Relaxed structures: C2/m NbTe2(20-1) on C2/c Ta2O5(100)

3 cells of NbTe2(20-1) on 4 of Ta2O5(100), with [010] along [001]; the film is strained by −0.1% and −0.6% in the plane and +0.4% along its normal. The learned potential PET-MAD placed the film on the substrate, for up to three pairs of terminations. DFT then relaxed up to 6 Å on each side of the interface, with the rest of the substrate held and the rest of the film rigid, and the same atoms of each slab alone.

The interface (18 Nb, 120 O, 48 Ta and 36 Te atoms), relaxed in r2SCAN+rVV10:
222
Lattice="0 11.0218 0 -9.6756 -5.5109 0 0 0 44.8" pbc="T T F"
O -9.538 -0.369 6.977
O -4.7 -0.369 6.977
O -4.986 2.387 6.975
O -0.148 2.388 6.975
O -9.538 5.141 6.977
O -4.7 5.141 6.977
O -4.986 7.898 6.975
O -0.148 7.898 6.975
O -7.406 -3.392 7.79
Ta -8.602 -1.865 7.784
Ta -3.764 -1.865 7.784
O -7.12 -0.635 7.789
O -2.282 -0.635 7.789
Ta -5.921 0.892 7.783
Ta -1.083 0.892 7.783
O -7.406 2.119 7.79
O -2.568 2.119 7.79
Ta -8.602 3.646 7.784
Ta -3.764 3.646 7.784
O -7.12 4.876 7.789
O -2.282 4.876 7.789
Ta -5.921 6.403 7.783
Ta -1.083 6.403 7.783
O -2.568 7.63 7.79
O -9.184 -1.774 9.58
O -4.346 -1.774 9.58
O -5.333 0.986 9.578
O -0.495 0.986 9.578
O -9.184 3.737 9.58
O -4.346 3.737 9.58
O -5.333 6.497 9.578
O -0.495 6.497 9.578
O -6.977 -2.647 10.917
O -7.536 0.108 10.918
O -2.699 0.109 10.918
O -6.977 2.864 10.917
O -2.139 2.864 10.917
O -7.536 5.619 10.918
O -2.699 5.619 10.918
O -2.139 8.375 10.917
Ta -8.48 -1.416 11.312
Ta -3.643 -1.416 11.312
Ta -6.031 1.339 11.312
Ta -1.194 1.339 11.312
Ta -8.48 4.095 11.312
Ta -3.643 4.095 11.312
Ta -6.031 6.85 11.312
Ta -1.194 6.85 11.312
O -9.328 -3.22 12.126
O -5.186 -0.465 12.126
O -9.328 2.291 12.126
O -4.49 2.291 12.126
O -5.186 5.046 12.126
O -0.348 5.046 12.126
O -4.49 7.802 12.126
O -0.348 10.557 12.126
O -7.604 -1.535 13.23
O -2.767 -1.535 13.23
O -6.909 1.221 13.23
O -2.071 1.221 13.23
O -7.604 3.976 13.23
O -2.767 3.976 13.23
O -6.909 6.732 13.23
O -2.071 6.731 13.23
Ta -8.444 -3.323 14.047
Ta -6.069 -0.568 14.047
Ta -1.231 -0.568 14.047
Ta -8.444 2.188 14.047
Ta -3.607 2.188 14.047
Ta -6.069 4.943 14.047
Ta -1.231 4.943 14.047
Ta -3.607 7.699 14.047
O -9.402 -4.852 14.433
O -5.111 -2.096 14.433
O -9.402 0.659 14.433
O -4.565 0.659 14.433
O -5.111 3.414 14.433
O -0.273 3.415 14.433
O -4.565 6.17 14.433
O -0.273 8.925 14.433
O -7.717 -2.963 15.778
O -6.797 -0.207 15.778
O -1.959 -0.207 15.778
O -7.717 2.548 15.778
O -2.879 2.548 15.778
O -6.797 5.304 15.778
O -1.959 5.304 15.778
O -2.879 8.059 15.778
O -9.402 -1.074 17.123
O -4.565 -1.074 17.123
O -5.111 1.682 17.123
O -0.273 1.682 17.123
O -9.402 4.437 17.123
O -4.565 4.437 17.123
O -5.111 7.193 17.123
O -0.273 7.193 17.123
Ta -8.444 -2.603 17.509
Ta -6.069 0.153 17.509
Ta -1.231 0.153 17.509
Ta -8.444 2.908 17.509
Ta -3.607 2.908 17.509
Ta -6.069 5.664 17.509
Ta -1.231 5.664 17.509
Ta -3.607 8.419 17.509
O -6.909 -1.635 18.326
O -7.604 1.12 18.326
O -2.767 1.12 18.326
O -6.909 3.876 18.326
O -2.071 3.876 18.326
O -7.604 6.631 18.326
O -2.767 6.631 18.326
O -2.071 9.387 18.326
O -9.327 -2.703 19.43
O -5.186 0.054 19.433
O -0.348 0.05 19.43
O -9.327 2.806 19.436
O -4.487 2.811 19.435
O -5.188 5.564 19.433
O -0.348 5.565 19.437
O -4.488 8.319 19.431
Ta -8.479 -4.501 20.235
Ta -1.192 3.768 20.244
Ta -3.647 6.526 20.248
Ta -1.194 9.278 20.247
Ta -6.028 -1.74 20.251
Ta -8.483 1.015 20.255
Ta -3.648 1.015 20.252
Ta -6.024 3.772 20.255
O -6.977 -3.269 20.633
O -7.528 -0.514 20.64
O -2.697 -0.512 20.634
O -6.971 2.242 20.632
O -2.141 2.241 20.636
O -7.531 4.996 20.64
O -2.701 4.996 20.633
O -2.145 7.75 20.642
O -9.196 -4.149 21.96
O -5.3 -1.4 21.978
O -9.146 1.36 21.998
O -4.352 1.363 21.986
O -5.324 4.108 21.997
O -0.49 4.115 21.975
O -4.38 6.857 21.978
O -0.491 9.625 21.974
Ta -8.583 -4.048 23.737
O -7.388 -2.526 23.666
O -7.066 0.231 23.736
O -2.265 0.236 23.702
O -2.567 2.992 23.747
O -7.082 5.749 23.737
O -2.26 5.761 23.677
O -2.601 8.497 23.675
Ta -5.897 -1.302 23.768
Ta -8.559 1.462 23.8
Ta -3.752 1.46 23.777
O -7.401 3.009 23.776
Ta -5.898 4.221 23.794
Ta -1.086 4.23 23.762
Ta -3.768 6.971 23.759
Ta -1.098 9.719 23.764
O -9.489 -0.078 24.54
O -0.14 2.696 24.535
O -9.512 5.447 24.513
O -0.19 8.18 24.519
O -5.001 -2.823 24.596
O -4.65 -0.07 24.579
O -4.995 2.684 24.589
O -4.646 5.441 24.605
Te -1.681 5.376 27.242
Te -8.197 -1.886 27.286
Te -8.197 1.687 27.278
Te -1.686 1.766 27.272
Te -1.678 9.088 27.262
Te -8.276 5.428 27.455
Te -4.949 -0.088 27.928
Te -4.972 3.603 27.92
Te -4.977 7.246 27.925
Nb -2.346 -0.08 29.197
Nb -9.275 3.34 29.247
Nb -2.378 3.599 29.236
Nb -2.364 7.21 29.19
Nb -9.281 -3.525 29.271
Nb -9.283 -0.103 29.26
Nb -6.531 -1.911 29.401
Nb -6.527 1.717 29.389
Nb -6.548 5.41 29.451
Te -3.922 -1.936 30.683
Te -3.938 1.733 30.71
Te -3.941 5.421 30.721
Te -0.534 -0.095 31.092
Te -0.628 3.621 31.248
Te -0.631 7.221 31.22
Te -7.265 -3.729 31.326
Te -7.259 -0.088 31.324
Te -7.269 3.543 31.315
Te -4.783 -0.088 34.033
Te -4.783 3.586 34.033
Te -4.783 7.26 34.033
Te -1.735 1.75 34.087
Te -1.735 5.424 34.087
Te -1.735 9.098 34.087
Te -8.053 -1.925 34.582
Te -8.053 1.749 34.582
Te -8.053 5.423 34.582
Nb -5.454 -1.923 35.944
Nb -5.454 1.752 35.944
Nb -5.454 5.425 35.944
Nb -2.701 -0.085 36.012
Nb -2.701 3.589 36.012
Nb -2.701 7.263 36.012
Nb -9.624 -3.755 36.064
Nb -9.624 -0.081 36.064
Nb -9.624 3.593 36.064
Te -7.022 -3.757 37.464
Te -7.022 -0.083 37.464
Te -7.022 3.591 37.464
Te -3.694 -1.921 37.945
Te -3.694 1.753 37.945
Te -3.694 5.427 37.945
Te -0.61 -0.082 37.987
Te -0.61 3.592 37.987
Te -0.61 7.266 37.987

The strained slab of C2/m NbTe2(20-1) alone (18 Nb and 36 Te atoms), relaxed in r2SCAN+rVV10:
54
Lattice="0 11.0218 0 -9.6756 -5.5109 0 0 0 24" pbc="T T F"
Te -1.631 1.686 6.633
Te -1.629 5.333 6.641
Te -1.628 9.065 6.638
Te -8.212 -2.013 6.68
Te -8.21 5.398 6.68
Te -8.259 1.691 6.775
Te -4.921 -0.134 7.233
Te -4.923 3.528 7.237
Te -4.914 7.21 7.229
Nb -2.336 -0.129 8.595
Nb -2.335 3.5 8.592
Nb -2.318 7.203 8.556
Nb -9.256 -3.823 8.661
Nb -6.486 -1.996 8.74
Nb -9.25 -0.302 8.655
Nb -9.249 3.682 8.654
Nb -6.486 5.38 8.741
Nb -6.499 1.687 8.759
Te -3.897 -1.991 10.068
Te -3.909 1.688 10.084
Te -3.893 5.37 10.064
Te -0.528 7.205 10.499
Te -0.576 -0.122 10.606
Te -0.578 3.509 10.605
Te -7.199 -3.815 10.665
Te -7.202 -0.162 10.658
Te -7.201 3.551 10.656
Te -4.762 -0.136 13.377
Te -1.714 1.702 13.431
Te -4.762 3.538 13.377
Te -1.714 5.376 13.431
Te -4.762 7.212 13.377
Te -1.714 9.05 13.431
Te -8.032 -1.972 13.926
Te -8.032 1.701 13.926
Te -8.032 5.375 13.926
Nb -5.433 -1.97 15.288
Nb -5.433 1.704 15.288
Nb -5.433 5.378 15.288
Nb -9.603 -3.803 15.408
Nb -9.603 -0.129 15.408
Nb -2.68 -0.132 15.356
Nb -9.603 3.545 15.408
Nb -2.68 3.542 15.356
Nb -2.68 7.215 15.356
Te -7.001 -3.804 16.808
Te -7.001 -0.13 16.808
Te -7.001 3.544 16.808
Te -3.673 -1.968 17.289
Te -0.589 -0.13 17.331
Te -3.673 1.706 17.289
Te -0.589 3.544 17.331
Te -3.673 5.38 17.289
Te -0.589 7.218 17.331
